Relaxed structures: Mo(110) on HfO2(001) (baddeleyite structure)

The metal film is strained to fit the substrate, and the learned potential PET-MAD placed it. DFT then relaxed the substrate's upper half and the film's two nearest planes, with the rest of the film rigid.

The substrate's slab alone (24 Hf and 48 O atoms), relaxed in r2SCAN+rVV10:
72
Lattice="0 5.1839 0 -15.2769 0 0 0 0 29.2736" pbc="T T F"
O -13.789 1.514 5.5
O -8.697 1.514 5.5
O -3.605 1.514 5.5
O -11.482 4.166 5.854
O -6.39 4.166 5.854
O -1.298 4.166 5.854
Hf -15.009 0.239 6.414
Hf -9.917 0.239 6.414
Hf -4.824 0.239 6.414
Hf -12.654 2.763 6.657
Hf -7.562 2.763 6.657
Hf -2.47 2.763 6.657
O -11.149 1.546 7.155
O -6.056 1.546 7.155
O -0.964 1.546 7.155
O -14.238 3.871 7.583
O -9.146 3.871 7.583
O -4.054 3.871 7.583
O -13.869 1.202 8.057
O -8.776 1.202 8.057
O -3.684 1.202 8.057
O -11.921 3.508 8.587
O -6.828 3.508 8.587
O -1.736 3.508 8.587
Hf -10.248 2.372 8.974
Hf -5.155 2.372 8.974
Hf -0.063 2.372 8.974
Hf -13.104 4.947 9.362
Hf -8.012 4.947 9.362
Hf -2.92 4.947 9.362
O -11.449 0.927 9.732
O -6.357 0.927 9.732
O -1.264 0.927 9.732
O -14.69 3.844 10.377
O -9.597 3.844 10.377
O -4.505 3.844 10.377
O -14.221 1.32 10.68
O -9.128 1.32 10.68
O -4.036 1.32 10.68
O -12.332 4.243 11.218
O -7.24 4.243 11.218
O -2.148 4.243 11.218
Hf -10.695 0.235 11.625
Hf -5.603 0.235 11.625
Hf -0.511 0.235 11.625
Hf -13.542 2.82 12.008
Hf -8.45 2.82 12.008
Hf -3.358 2.82 12.008
O -11.88 1.668 12.402
O -6.787 1.668 12.402
O -1.695 1.668 12.402
O -15.01 3.987 12.916
O -9.918 3.987 12.916
O -4.825 3.987 12.916
O -14.655 1.32 13.426
O -9.562 1.32 13.426
O -4.47 1.32 13.426
O -12.634 3.656 13.817
O -7.542 3.656 13.817
O -2.449 3.656 13.817
Hf -11.142 2.424 14.332
Hf -6.05 2.424 14.332
Hf -0.957 2.424 14.332
Hf -13.873 4.953 14.572
Hf -8.781 4.953 14.572
Hf -3.688 4.953 14.572
O -12.315 1.029 15.142
O -7.223 1.029 15.142
O -2.131 1.029 15.142
O -15.095 3.678 15.48
O -10.003 3.678 15.48
O -4.911 3.678 15.48

The strained film alone (44 Mo atoms), relaxed in r2SCAN+rVV10:
44
Lattice="0 5.1839 0 -15.2769 0 0 0 0 29.2736" pbc="T T F"
Mo -5.259 0.461 17.633
Mo -2.481 0.932 17.633
Mo -14.98 1.403 17.633
Mo -12.203 1.874 17.633
Mo -9.425 2.346 17.633
Mo -6.647 2.817 17.633
Mo -3.87 3.288 17.633
Mo -1.092 3.759 17.633
Mo -13.591 4.231 17.633
Mo -10.814 4.702 17.633
Mo -8.036 5.173 17.633
Mo -12.898 0.462 19.718
Mo -10.12 0.933 19.718
Mo -7.343 1.405 19.718
Mo -4.565 1.876 19.718
Mo -1.788 2.347 19.718
Mo -14.287 2.818 19.718
Mo -11.509 3.29 19.718
Mo -8.732 3.761 19.718
Mo -5.954 4.232 19.718
Mo -3.176 4.704 19.718
Mo -0.399 5.175 19.718
Mo -5.258 0.462 21.92
Mo -2.48 0.933 21.92
Mo -14.979 1.404 21.92
Mo -12.202 1.876 21.92
Mo -9.424 2.347 21.92
Mo -6.647 2.818 21.92
Mo -3.869 3.289 21.92
Mo -1.091 3.761 21.92
Mo -13.591 4.232 21.92
Mo -10.813 4.703 21.92
Mo -8.035 5.174 21.92
Mo -12.896 0.462 24.143
Mo -10.119 0.933 24.143
Mo -7.341 1.404 24.143
Mo -4.563 1.876 24.143
Mo -1.786 2.347 24.143
Mo -14.285 2.818 24.143
Mo -11.507 3.289 24.143
Mo -8.73 3.761 24.143
Mo -5.952 4.232 24.143
Mo -3.175 4.703 24.143
Mo -0.397 5.174 24.143
